Relaxed structures from a DFT study of gaseous MoO2Cl2(SMe2); name: dichloro(dimethyl sulfide)dioxomolybdenum

They can include metastable forms and fragments. An ion may have rearranged or come apart. Learned potentials proposed many of the starting structures.

The neutral form of MoO2Cl2(SMe2) (2 C, 2 Cl, 6 H, 1 Mo, 2 O and 1 S atoms, singlet), relaxed in ωB97X-D3(BJ):
14
pbc="F F F"
Mo -1.343 -0.995 0.974
O -0.457 -2.401 0.818
O -1.802 -0.471 -0.544
Cl -3.301 -1.695 1.91
Cl -1.047 0.527 2.72
C 1.305 -0.649 -1.162
S 0.93 0.113 0.416
C 0.462 1.758 -0.116
H 0.446 -0.55 -1.839
H 1.496 -1.712 -0.964
H 2.202 -0.183 -1.593
H -0.354 1.695 -0.849
H 0.125 2.302 0.775
H 1.338 2.261 -0.548

The cation of MoO2Cl2(SMe2) (2 C, 2 Cl, 6 H, 1 Mo, 2 O and 1 S atoms, charge +1, doublet), relaxed in ωB97X-D3(BJ):
14
pbc="F F F"
Mo -2.272 -0.153 1.244
O -0.777 -0.632 0.072
O -2.997 1.138 0.558
Cl -3.499 -1.893 1.851
Cl -0.935 0.595 2.877
C 1.425 -1.181 -1.141
S 0.76 -0.3 0.246
C 0.876 1.381 -0.311
H 0.903 -0.882 -2.06
H 1.293 -2.253 -0.938
H 2.498 -0.944 -1.19
H 0.383 1.484 -1.287
H 0.397 2.011 0.451
H 1.945 1.631 -0.372

The anion of MoO2Cl2(SMe2) (2 C, 2 Cl, 6 H, 1 Mo, 2 O and 1 S atoms, charge -1, doublet), relaxed in ωB97X-D3(BJ):
14
pbc="F F F"
Mo -1.294 -0.989 0.998
O -0.338 -2.408 1.046
O -1.779 -0.325 -0.509
Cl -3.375 -1.894 1.705
Cl -1.184 0.559 2.825
C 1.278 -0.648 -1.195
S 1.039 0.14 0.397
C 0.516 1.769 -0.131
H 0.349 -0.555 -1.776
H 1.459 -1.711 -0.986
H 2.135 -0.212 -1.73
H -0.369 1.664 -0.775
H 0.233 2.315 0.78
H 1.332 2.295 -0.649

The neutral form of MoOCl2(SMe2) (2 C, 2 Cl, 6 H, 1 Mo, 1 O and 1 S atoms, singlet), relaxed in ωB97X-D3(BJ):
13
pbc="F F F"
Mo -1.112 -0.963 1.418
O -1.619 0.59 1.638
Cl -2.406 -2.44 0.185
Cl 0.469 -1.887 2.84
C -0.503 0.319 -1.597
S 0.394 -0.554 -0.315
C 1.54 0.701 0.251
H -0.968 1.221 -1.175
H 0.178 0.574 -2.421
H -1.283 -0.368 -1.951
H 2.091 0.261 1.093
H 2.235 0.962 -0.559
H 0.984 1.584 0.593

The cation of MoOCl2(SMe2) (2 C, 2 Cl, 6 H, 1 Mo, 1 O and 1 S atoms, charge +1, doublet), relaxed in ωB97X-D3(BJ):
13
pbc="F F F"
Mo -1.07 -0.999 1.388
O -1.585 0.532 1.632
Cl -2.419 -2.344 0.244
Cl 0.415 -1.807 2.829
C -0.523 0.307 -1.6
S 0.464 -0.581 -0.388
C 1.544 0.698 0.267
H -1.014 1.172 -1.136
H 0.154 0.623 -2.407
H -1.264 -0.4 -1.996
H 2.136 0.243 1.072
H 2.21 1.014 -0.548
H 0.954 1.543 0.644

The anion of MoOCl2(SMe2) (2 C, 2 Cl, 6 H, 1 Mo, 1 O and 1 S atoms, charge -1, doublet), relaxed in ωB97X-D3(BJ):
13
pbc="F F F"
Mo -1.686 -0.43 -1.338
O -2.257 -1.893 -1.937
Cl -3.035 0.769 0.274
Cl -0.639 1.119 -2.872
C 1.663 0.156 -0.426
S 0.146 -0.72 0.029
C 0.019 -0.088 1.719
H 1.872 -0.104 -1.472
H 1.508 1.242 -0.366
H 2.498 -0.152 0.222
H -0.901 -0.512 2.143
H 0.894 -0.392 2.314
H -0.081 1.007 1.71

The neutral form of MoO2Cl(SMe2) (2 C, 1 Cl, 6 H, 1 Mo, 2 O and 1 S atoms, doublet), relaxed in ωB97X-D3(BJ):
13
pbc="F F F"
Mo 0.724 0.393 1.852
O 1.875 1.239 0.944
O 1.24 -0.878 2.84
Cl -1.102 1.635 2.593
C 0.598 -1.32 -0.988
S -0.646 -0.641 0.118
C -1.215 0.784 -0.818
H 1.092 -2.138 -0.447
H 1.336 -0.548 -1.243
H 0.106 -1.715 -1.888
H -1.924 1.32 -0.174
H -1.718 0.431 -1.728
H -0.367 1.438 -1.061

The cation of MoO2Cl(SMe2) (2 C, 1 Cl, 6 H, 1 Mo, 2 O and 1 S atoms, charge +1, singlet), relaxed in ωB97X-D3(BJ):
13
pbc="F F F"
Mo 0.569 0.213 1.868
O 1.77 1.082 1.138
O 1.225 -1.205 2.4
Cl -0.598 1.348 3.365
C 0.381 -1.384 -1.02
S -0.819 -0.492 -0.011
C -1.033 1.064 -0.896
H 0.641 -2.302 -0.477
H 1.272 -0.768 -1.198
H -0.119 -1.64 -1.965
H -1.671 1.71 -0.278
H -1.556 0.835 -1.836
H -0.062 1.538 -1.091

The anion of MoO2Cl(SMe2) (2 C, 1 Cl, 6 H, 1 Mo, 2 O and 1 S atoms, charge -1, singlet), relaxed in ωB97X-D3(BJ):
13
pbc="F F F"
Mo -1.753 -0.367 -1.153
O -2.337 -1.858 -1.788
O -2.647 0.665 -0.095
Cl -0.683 0.943 -2.922
C 1.52 0.665 -0.349
S 0.318 -0.671 -0.133
C 0.127 -0.553 1.655
H 1.645 0.792 -1.432
H 1.118 1.601 0.066
H 2.477 0.406 0.131
H -0.518 -1.387 1.957
H 1.105 -0.628 2.156
H -0.373 0.392 1.907
